Relaxed structures: Pmmn Ag3Sn(021) on Pmmn CuTe(001)

2 cells of Ag3Sn(021) on 9 of CuTe(001), with [100] along [100]; the film is strained by +0.6% and +0.0% in the plane and −0.2% along its normal. The learned potential PET-MAD placed the film on the substrate, for up to three pairs of terminations. DFT then relaxed up to 6 Å on each side of the interface, with the rest of the substrate held and the rest of the film rigid, and the same atoms of each slab alone.

The interface (60 Ag, 36 Cu, 20 Sn and 36 Te atoms), relaxed in r2SCAN+rVV10:
152
Lattice="9.5846 0 0 0 11.9533 0 0 0 38.4" pbc="T T F"
Te 1.595 3.971 6.934
Te 4.79 3.971 6.934
Te 7.985 3.971 6.934
Te 1.595 7.956 6.934
Te 4.79 7.956 6.934
Te 7.985 7.956 6.934
Te 1.595 11.94 6.934
Te 4.79 11.94 6.934
Te 7.985 11.94 6.934
Cu 1.599 1.978 8.597
Cu 4.794 1.978 8.597
Cu 7.989 1.978 8.597
Cu 1.599 5.963 8.597
Cu 4.794 5.963 8.597
Cu 7.989 5.963 8.597
Cu 1.599 9.947 8.597
Cu 4.794 9.947 8.597
Cu 7.989 9.947 8.597
Cu 0.006 3.976 9.116
Cu 3.2 3.976 9.116
Cu 6.395 3.976 9.116
Cu 0.006 7.96 9.116
Cu 3.2 7.96 9.116
Cu 6.395 7.96 9.116
Cu 0.006 11.945 9.116
Cu 3.2 11.945 9.116
Cu 6.395 11.945 9.116
Te 3.192 1.985 10.769
Te 6.387 1.985 10.769
Te 9.582 1.985 10.769
Te 3.192 5.969 10.769
Te 6.387 5.969 10.769
Te 9.582 5.969 10.769
Te 3.192 9.953 10.769
Te 6.387 9.953 10.769
Te 9.582 9.953 10.769
Te 1.579 3.959 13.811
Te 4.805 3.958 13.814
Te 1.579 7.977 13.818
Te 4.804 7.977 13.82
Te 7.986 3.973 13.852
Te 7.985 7.977 13.867
Te 1.577 11.94 13.884
Te 4.807 11.939 13.888
Te 7.986 11.934 13.909
Cu 1.519 5.963 15.392
Cu 4.855 5.963 15.391
Cu 1.537 1.994 15.473
Cu 4.84 1.995 15.475
Cu 7.992 1.982 15.525
Cu 7.994 5.975 15.504
Cu 1.57 9.945 15.484
Cu 4.806 9.944 15.484
Cu 7.992 9.951 15.555
Cu 3.186 3.989 15.932
Cu 3.186 7.944 15.935
Cu 3.19 -0.001 16.023
Cu 6.41 3.982 16.008
Cu 9.565 3.982 16.013
Cu 0.008 7.967 16.016
Cu 6.382 7.966 16.011
Cu -0.001 11.936 16.09
Cu 6.388 11.936 16.087
Te 3.192 5.968 17.587
Te 0.016 2.02 17.709
Te 3.192 2.048 17.655
Te 6.372 2.02 17.706
Te 0.038 5.98 17.672
Te 6.346 5.979 17.665
Te 3.191 9.888 17.67
Te 6.359 9.9 17.746
Te 0.025 9.902 17.752
Ag 7.953 5.96 20.284
Ag 7.952 8.945 20.299
Ag 7.951 2.969 20.448
Ag 3.162 5.947 20.432
Ag 3.162 8.919 20.436
Sn 3.161 11.929 20.45
Sn 7.951 11.945 20.423
Ag 3.161 2.968 20.502
Sn 0.764 4.429 21.125
Sn 5.556 4.429 21.127
Ag 0.749 7.446 21.133
Ag 5.572 7.446 21.136
Ag 0.771 1.48 21.209
Ag 5.548 1.478 21.214
Ag 0.765 10.413 21.203
Ag 5.556 10.416 21.207
Sn 7.954 7.476 22.795
Ag 7.953 1.515 22.924
Ag 7.952 4.483 22.938
Sn 3.159 7.459 22.858
Ag 7.952 10.418 22.938
Ag 3.159 1.513 22.965
Ag 3.16 4.465 22.998
Ag 3.159 10.425 22.986
Ag 0.751 3.044 23.77
Ag 5.568 3.044 23.77
Ag 0.749 5.925 23.765
Ag 5.572 5.926 23.765
Ag 0.756 8.931 23.775
Ag 5.562 8.93 23.775
Sn 0.752 11.924 23.785
Sn 5.567 11.925 23.789
Sn 3.16 3.014 25.504
Sn 7.952 3.014 25.504
Ag 3.161 5.981 25.522
Ag 7.953 5.981 25.522
Ag 3.158 8.997 25.495
Ag 7.95 8.997 25.495
Ag 3.16 11.949 25.523
Ag 7.952 11.949 25.523
Ag 0.765 1.474 26.391
Ag 5.557 1.474 26.391
Ag 0.763 4.492 26.366
Ag 5.555 4.492 26.366
Sn 0.764 7.459 26.384
Sn 5.556 7.459 26.384
Ag 0.763 10.473 26.366
Ag 5.556 10.473 26.366
Ag 3.161 1.491 28.104
Ag 7.953 1.491 28.104
Sn 3.161 10.474 28.111
Sn 7.953 10.474 28.111
Ag 3.159 4.556 28.154
Ag 7.951 4.556 28.154
Ag 3.158 7.446 28.18
Ag 7.951 7.446 28.18
Sn 0.764 2.967 28.931
Sn 5.556 2.967 28.931
Ag 0.763 6.007 28.874
Ag 5.556 6.007 28.874
Ag 0.766 9.014 28.949
Ag 5.559 9.014 28.949
Ag 0.764 11.921 28.907
Ag 5.556 11.921 28.907
Ag 3.161 0.003 30.73
Ag 7.954 0.003 30.73
Ag 3.161 2.961 30.739
Ag 7.954 2.961 30.739
Ag 3.163 9.016 30.751
Ag 7.955 9.016 30.751
Sn 3.162 6.021 30.922
Sn 7.955 6.021 30.922
Ag 0.765 7.524 31.326
Ag 5.557 7.524 31.326
Ag 0.763 1.466 31.363
Ag 5.555 1.466 31.363
Ag 0.766 4.493 31.363
Ag 5.558 4.493 31.363
Sn 0.764 10.493 31.653
Sn 5.556 10.493 31.653

The strained slab of Pmmn Ag3Sn(021) alone (60 Ag and 20 Sn atoms), relaxed in r2SCAN+rVV10:
80
Lattice="9.5846 0 0 0 11.9533 0 0 0 25.6" pbc="T T F"
Sn 3.159 11.884 7.143
Sn 7.951 11.884 7.143
Ag 3.159 2.93 7.38
Ag 7.951 2.929 7.379
Ag 3.159 5.956 7.37
Ag 7.951 5.957 7.37
Ag 3.159 8.971 7.384
Ag 7.951 8.971 7.384
Sn 0.762 4.418 7.832
Sn 5.555 4.418 7.832
Ag 0.762 1.458 7.957
Ag 5.555 1.458 7.958
Ag 0.762 7.445 8.014
Ag 5.554 7.444 8.014
Ag 0.762 10.435 8.065
Ag 5.555 10.435 8.065
Ag 3.158 1.44 9.761
Ag 7.95 1.439 9.762
Sn 3.157 7.464 9.787
Sn 7.95 7.464 9.787
Ag 3.158 4.43 9.859
Ag 7.95 4.429 9.858
Ag 3.158 10.466 9.855
Ag 7.95 10.466 9.855
Ag 0.761 3.009 10.553
Ag 5.553 3.01 10.554
Ag 0.761 5.876 10.567
Ag 5.554 5.876 10.567
Ag 0.761 8.931 10.638
Ag 5.553 8.93 10.637
Sn 0.761 11.942 10.629
Sn 5.553 11.942 10.629
Sn 3.157 2.988 12.36
Sn 7.949 2.988 12.36
Ag 3.158 5.955 12.378
Ag 7.95 5.955 12.378
Ag 3.155 8.971 12.351
Ag 7.947 8.971 12.351
Ag 3.157 11.923 12.379
Ag 7.949 11.923 12.379
Ag 0.762 1.448 13.247
Ag 5.554 1.448 13.247
Ag 0.759 4.465 13.222
Ag 5.552 4.465 13.222
Sn 0.76 7.433 13.241
Sn 5.553 7.433 13.241
Ag 0.76 10.447 13.222
Ag 5.552 10.447 13.222
Ag 3.157 1.465 14.96
Ag 7.95 1.465 14.96
Ag 3.156 4.53 15.01
Ag 7.948 4.53 15.01
Ag 3.155 7.42 15.036
Ag 7.947 7.42 15.036
Sn 3.157 10.448 14.967
Sn 7.95 10.448 14.967
Ag 0.76 5.981 15.731
Ag 5.553 5.981 15.731
Sn 0.761 2.941 15.787
Sn 5.553 2.941 15.787
Ag 0.763 8.989 15.805
Ag 5.555 8.989 15.805
Ag 0.761 11.895 15.763
Ag 5.553 11.895 15.763
Ag 3.158 2.935 17.595
Ag 7.95 2.935 17.595
Ag 3.159 8.99 17.607
Ag 7.952 8.99 17.607
Ag 3.158 11.93 17.585
Ag 7.95 11.93 17.585
Sn 3.159 5.995 17.778
Sn 7.951 5.995 17.778
Ag 0.76 1.44 18.219
Ag 5.552 1.44 18.219
Ag 0.763 4.467 18.219
Ag 5.555 4.467 18.219
Ag 0.762 7.498 18.183
Ag 5.554 7.498 18.183
Sn 0.761 10.467 18.509
Sn 5.553 10.467 18.509
